Relaxed surfaces of SbSiTe3 (R-3)

Miller indices refer to the conventional cell with roughly a = 7.2 Å, c = 21.6 Å. A slab's termination, or an adsorbate's site, needn't be the most stable one. Unless it was free, the lattice is the bulk crystal's, which may come from another functional.

A (0001) slab (4 Sb, 4 Si and 12 Te atoms), relaxed in r2SCAN+rVV10:
20
Lattice="7.2034 0 0 -3.6017 6.2383 0 0 0 25.4048" pbc="T T F"
Te 2.384 0.001 7.131
Te 6.011 2.065 7.131
Te 2.41 4.173 7.131
Si 0 0 7.946
Sb 3.602 2.079 9.08
Sb 0 4.159 9.076
Si 0 0 10.249
Te 1.196 2.075 11.044
Te -2.403 4.165 11.044
Te 1.207 6.237 11.044
Te -1.196 2.084 14.361
Te 2.395 4.16 14.361
Te -1.199 6.232 14.361
Si 0 4.159 15.156
Sb 0 0 16.329
Sb 3.602 2.079 16.325
Si 0 4.159 17.459
Te 1.193 2.094 18.273
Te -2.384 4.158 18.273
Te 1.192 6.224 18.273

A (0001) slab (6 Sb, 6 Si and 18 Te atoms), relaxed in r2SCAN+rVV10 with the first 10 atoms held:
30
Lattice="7.2034 0 0 -3.6017 6.2383 0 0 0 32.6188" pbc="T T F"
Te -1.195 2.086 14.354
Te 2.393 4.16 14.354
Te -1.198 6.231 14.354
Si 0 4.159 15.158
Sb 0 0 16.312
Sb 3.602 2.079 16.307
Si 0 4.159 17.461
Te 1.198 2.087 18.265
Te -2.393 4.158 18.265
Te 1.195 6.232 18.265
Te 2.384 0.001 7.131
Te 6.011 2.065 7.131
Te 2.41 4.173 7.131
Si 0 0 7.946
Sb 3.602 2.079 9.08
Sb 0 4.159 9.076
Si 0 0 10.249
Te 1.196 2.075 11.044
Te -2.403 4.165 11.044
Te 1.207 6.237 11.044
Te 2.405 0.004 21.575
Te 5.997 2.081 21.575
Te 2.403 4.153 21.575
Si 3.602 2.079 22.37
Sb 0 0 23.539
Sb 0 4.159 23.543
Si 3.602 2.079 24.673
Te 4.795 0.015 25.487
Te 1.217 2.079 25.487
Te 4.793 4.145 25.487
